Relaxed structures: Na(110) on Al-ended Ti2AlN(0001) (211 MAX structure)

The metal film is strained to fit the substrate, and the learned potential PET-MAD placed it. DFT then relaxed the substrate's upper half and the film's two nearest planes, with the rest of the film rigid.

The strained film alone (28 Na atoms), relaxed in r2SCAN+rVV10:
28
Lattice="5.9419 0 0 -2.9709 15.4374 0 0 0 33.9546" pbc="T T F"
Na 2.983 1.954 19.633
Na 2.985 6.43 19.638
Na 2.984 10.715 19.648
Na 2.981 15.18 19.639
Na 0.014 4.27 19.671
Na 0.013 12.863 19.674
Na 0.018 8.579 19.756
Na 0.015 1.967 22.505
Na 2.987 4.173 22.507
Na 2.988 12.971 22.513
Na 0.015 15.179 22.506
Na 0.016 6.367 22.585
Na 2.987 8.569 22.551
Na 0.016 10.775 22.591
Na 2.984 1.958 25.525
Na 0.013 4.163 25.525
Na 2.984 6.369 25.525
Na 0.013 8.574 25.525
Na 2.984 10.779 25.525
Na 0.013 12.985 25.525
Na 2.984 15.19 25.525
Na 0.013 1.958 28.501
Na 2.984 4.163 28.501
Na 0.013 6.369 28.501
Na 2.984 8.574 28.501
Na 0.013 10.779 28.501
Na 2.984 12.985 28.501
Na 0.013 15.19 28.501

The substrate's slab alone (24 Al, 24 N and 48 Ti atoms), relaxed in r2SCAN+rVV10:
96
Lattice="5.9419 0 0 -2.9709 15.4374 0 0 0 33.9546" pbc="T T F"
Ti -0.002 1.717 5.5
Ti 2.969 1.717 5.5
Ti 1.484 4.29 5.5
Ti 4.455 4.29 5.5
Ti -0.002 6.863 5.5
Ti 2.969 6.863 5.5
Ti -1.487 9.436 5.5
Ti 1.484 9.436 5.5
Ti -0.002 12.009 5.5
Ti 2.969 12.009 5.5
Ti -1.487 14.582 5.5
Ti 1.484 14.582 5.5
N 2.969 0.002 6.629
N 5.94 0.002 6.629
N 1.483 2.575 6.629
N 4.454 2.575 6.629
N -0.002 5.148 6.629
N 2.969 5.148 6.629
N 1.483 7.721 6.629
N 4.454 7.721 6.629
N -0.002 10.293 6.629
N 2.969 10.293 6.629
N -1.488 12.866 6.629
N 1.483 12.866 6.629
Ti 1.484 0.859 7.791
Ti 4.455 0.859 7.791
Ti -0.002 3.432 7.791
Ti 2.969 3.432 7.791
Ti 1.484 6.005 7.791
Ti 4.455 6.005 7.791
Ti -0.002 8.578 7.791
Ti 2.969 8.578 7.791
Ti -1.487 11.151 7.791
Ti 1.484 11.151 7.791
Ti -0.002 13.723 7.791
Ti 2.969 13.723 7.791
Al 0 1.715 10.035
Al 2.971 1.715 10.035
Al 1.485 4.288 10.035
Al 4.456 4.288 10.035
Al 0 6.861 10.035
Al 2.971 6.861 10.035
Al -1.485 9.434 10.035
Al 1.485 9.434 10.035
Al 0 12.007 10.035
Al 2.971 12.007 10.035
Al -1.485 14.58 10.035
Al 1.485 14.58 10.035
Ti 1.486 0.858 12.27
Ti 4.456 0.858 12.27
Ti 0 3.43 12.27
Ti 2.971 3.43 12.27
Ti 1.486 6.003 12.27
Ti 4.456 6.003 12.27
Ti 0 8.576 12.27
Ti 2.971 8.576 12.27
Ti -1.485 11.149 12.27
Ti 1.485 11.149 12.27
Ti 0 13.722 12.27
Ti 2.971 13.722 12.27
N 0 0 13.432
N 2.971 0 13.432
N 1.486 2.573 13.432
N 4.457 2.573 13.432
N 0 5.146 13.432
N 2.971 5.146 13.432
N -1.485 7.719 13.432
N 1.486 7.719 13.432
N 0 10.292 13.432
N 2.971 10.292 13.432
N -1.485 12.865 13.432
N 1.486 12.865 13.432
Ti 0 1.715 14.613
Ti 2.971 1.715 14.613
Ti 1.486 4.288 14.613
Ti 4.456 4.288 14.613
Ti 0 6.861 14.613
Ti 2.971 6.861 14.613
Ti -1.485 9.434 14.613
Ti 1.486 9.434 14.613
Ti 0 12.007 14.613
Ti 2.971 12.007 14.613
Ti -1.485 14.58 14.613
Ti 1.486 14.58 14.613
Al 1.486 0.858 16.838
Al 4.457 0.858 16.838
Al 0 3.431 16.838
Al 2.971 3.431 16.838
Al 1.486 6.003 16.838
Al 4.457 6.003 16.838
Al 0 8.576 16.838
Al 2.971 8.576 16.838
Al -1.485 11.149 16.838
Al 1.486 11.149 16.838
Al 0 13.722 16.838
Al 2.971 13.722 16.838

The strained film alone (28 Na atoms), relaxed in r2SCAN+rVV10:
28
Lattice="5.9419 0 0 -2.9709 15.4374 0 0 0 33.9546" pbc="T T F"
Na 2.99 1.958 19.287
Na 0.019 4.163 19.287
Na 2.99 6.369 19.287
Na 0.019 8.574 19.287
Na 2.99 10.779 19.287
Na 0.019 12.985 19.287
Na 2.99 15.19 19.287
Na 0.009 1.959 22.137
Na 2.98 4.164 22.137
Na 0.009 6.37 22.137
Na 2.98 8.575 22.137
Na 0.009 10.78 22.137
Na 2.98 12.985 22.137
Na 0.01 15.191 22.137
Na 2.983 1.959 25.091
Na 0.012 4.165 25.091
Na 2.983 6.37 25.091
Na 0.012 8.575 25.091
Na 2.983 10.781 25.091
Na 0.012 12.986 25.091
Na 2.983 15.191 25.091
Na 0.012 1.959 28.067
Na 2.983 4.165 28.067
Na 0.012 6.37 28.067
Na 2.983 8.575 28.067
Na 0.012 10.781 28.067
Na 2.983 12.986 28.067
Na 0.012 15.191 28.067
